Relaxed structures: Zn2CrAl3O8

One point defect at a time was put into Zn2CrAl3O8: Zn-on-Al antisite; Al-on-Zn antisite; Cr-on-Zn antisite. The perfect cell has 28 atoms. Its lattice was held, and the atoms relaxed.

A neutral Zn-on-Al antisite in Zn2CrAl3O8 (R-3m), 28-atom cell, spin-polarized, relaxed in r2SCAN:
{"group": "C2/m", "cell": {"a": 9.92, "b": 5.727, "c": 10.058, "beta": 109.19}, "sites": [["Al", "2d", 0, 0.5, 0.5], ["Al", "4e", 0.25, 0.25, 0], ["Al", "4f", 0.25, 0.25, 0.5], ["Cr", "4i", 0.2478, 0.5, 0.7507], ["O", "4i", 0.1329, 0.5, 0.3982], ["O", "4i", 0.1375, 0, 0.8962], ["O", "4i", 0.1411, 0.5, 0.8867], ["O", "4i", 0.1454, 0, 0.3855], ["O", "8j", 0.1281, 0.2747, 0.6128], ["O", "8j", 0.1462, 0.2354, 0.1266], ["Zn", "2a", 0, 0, 0], ["Zn", "4i", 0.0639, 0, 0.6921], ["Zn", "4i", 0.0654, 0.5, 0.1925]]}

A neutral Zn-on-Al antisite in Zn2CrAl3O8 (R-3m), 28-atom cell, spin-polarized, relaxed in PBEsol:
{"group": "C2/m", "cell": {"a": 9.928, "b": 5.732, "c": 10.043, "beta": 109.24}, "sites": [["Al", "2d", 0, 0.5, 0.5], ["Al", "4e", 0.25, 0.25, 0], ["Al", "4f", 0.25, 0.25, 0.5], ["Cr", "4i", 0.248, 0.5, 0.7507], ["O", "4i", 0.1328, 0.5, 0.3981], ["O", "4i", 0.1376, 0, 0.8962], ["O", "4i", 0.1409, 0.5, 0.8859], ["O", "4i", 0.1452, 0, 0.3847], ["O", "8j", 0.1285, 0.2747, 0.6136], ["O", "8j", 0.1469, 0.2354, 0.128], ["Zn", "2a", 0, 0, 0], ["Zn", "4i", 0.0642, 0, 0.6927], ["Zn", "4i", 0.0654, 0.5, 0.1926]]}

A neutral Al-on-Zn antisite in Zn2CrAl3O8 (R-3m), 28-atom cell, spin-polarized, relaxed in r2SCAN:
28
Lattice="2.8637 -4.9601 0 2.8637 4.9601 0 0 3.3067 9.4984" pbc="T T T"
Cr 2.864 4.96 0.012
Zn 2.864 -1.653 0.618
O 2.864 -3.473 1.355
O 1.288 -0.744 1.355
O 4.439 -0.744 1.355
O 2.864 1.653 1.363
Al 1.446 0.835 2.377
Al 4.281 0.835 2.377
Al 2.864 3.29 2.377
O 2.864 0.144 3.404
O 1.556 2.408 3.404
O 4.171 2.408 3.404
O 2.864 4.96 3.553
Zn 2.864 -1.653 4.108
Cr 2.864 1.653 4.722
Al 2.864 4.96 5.385
O 1.466 0.846 6.039
O 4.262 0.846 6.039
O 2.864 3.268 6.039
O 2.864 -1.653 6.104
Al 2.864 -0.019 7.124
Al 1.415 2.489 7.124
Al 4.312 2.489 7.124
O 2.864 1.653 8.054
O 1.298 4.056 8.168
O 4.429 4.056 8.168
O 2.864 6.767 8.168
Zn 2.864 4.96 8.908

A neutral Al-on-Zn antisite in Zn2CrAl3O8 (R-3m), 28-atom cell, spin-polarized, relaxed in PBEsol:
28
Lattice="2.8661 -4.9642 0 2.8661 4.9642 0 0 3.3095 9.482" pbc="T T T"
Cr 2.866 4.964 0.01
Zn 2.866 -1.655 0.611
O 2.866 -3.475 1.345
O 1.29 -0.745 1.345
O 4.442 -0.745 1.345
O 2.866 1.655 1.362
Al 1.446 0.835 2.372
Al 4.286 0.835 2.372
Al 2.866 3.295 2.372
O 2.866 0.148 3.414
O 1.562 2.408 3.414
O 4.171 2.408 3.414
O 2.866 4.964 3.537
Zn 2.866 -1.655 4.104
Cr 2.866 1.655 4.715
Al 2.866 4.964 5.371
O 1.474 0.851 6.019
O 4.258 0.851 6.019
O 2.866 3.262 6.019
O 2.866 -1.655 6.09
Al 2.866 -0.018 7.112
Al 1.418 2.491 7.112
Al 4.315 2.491 7.112
O 2.866 1.655 8.045
O 1.299 4.06 8.161
O 4.433 4.06 8.161
O 2.866 6.773 8.161
Zn 2.866 4.964 8.894

A neutral Cr-on-Zn antisite in Zn2CrAl3O8 (R-3m), 28-atom cell, spin-polarized, relaxed in r2SCAN:
28
Lattice="2.8637 -4.9601 0 2.8637 4.9601 0 0 3.3067 9.4984" pbc="T T T"
Cr 0 0 0.001
Zn 2.864 -1.653 0.582
O 2.864 -3.463 1.289
O 1.297 -0.749 1.289
O 4.43 -0.749 1.289
O 2.864 1.653 1.375
Al 1.433 0.827 2.355
Al 4.294 0.827 2.355
Al 2.864 3.305 2.355
O 2.864 4.96 3.297
O 2.864 0.16 3.438
O 1.571 2.4 3.438
O 4.157 2.4 3.438
Zn 2.864 -1.653 4.174
Cr 2.864 1.653 4.755
Cr 2.864 4.96 5.311
O 2.864 -1.653 6.143
O 1.585 0.915 6.085
O 4.142 0.915 6.085
O 2.864 3.13 6.085
Al 2.864 0.002 7.146
Al 1.434 2.479 7.146
Al 4.294 2.479 7.146
O 2.864 1.653 8.137
O 1.293 4.053 8.201
O 4.434 4.053 8.201
O 2.864 6.773 8.201
Zn 2.864 4.96 8.915

A neutral Cr-on-Zn antisite in Zn2CrAl3O8 (R-3m), 28-atom cell, spin-polarized, relaxed in PBEsol:
28
Lattice="2.8661 -4.9642 0 2.8661 4.9642 0 0 3.3095 9.482" pbc="T T T"
Cr 0 0 0.002
Zn 2.866 -1.655 0.582
O 2.866 -3.467 1.282
O 1.296 -0.748 1.282
O 4.436 -0.748 1.282
O 2.866 1.655 1.369
Al 1.435 0.828 2.354
Al 4.298 0.828 2.354
Al 2.866 3.308 2.354
O 2.866 4.964 3.311
O 2.866 0.159 3.434
O 1.571 2.403 3.434
O 4.161 2.403 3.434
Zn 2.866 -1.655 4.165
Cr 2.866 1.655 4.744
Cr 2.866 4.964 5.315
O 2.866 -1.655 6.129
O 1.58 0.912 6.061
O 4.152 0.912 6.061
O 2.866 3.139 6.061
Al 2.866 0 7.132
Al 1.433 2.482 7.132
Al 4.299 2.482 7.132
O 2.866 1.655 8.12
O 1.294 4.056 8.193
O 4.438 4.056 8.193
O 2.866 6.78 8.193
Zn 2.866 4.964 8.899
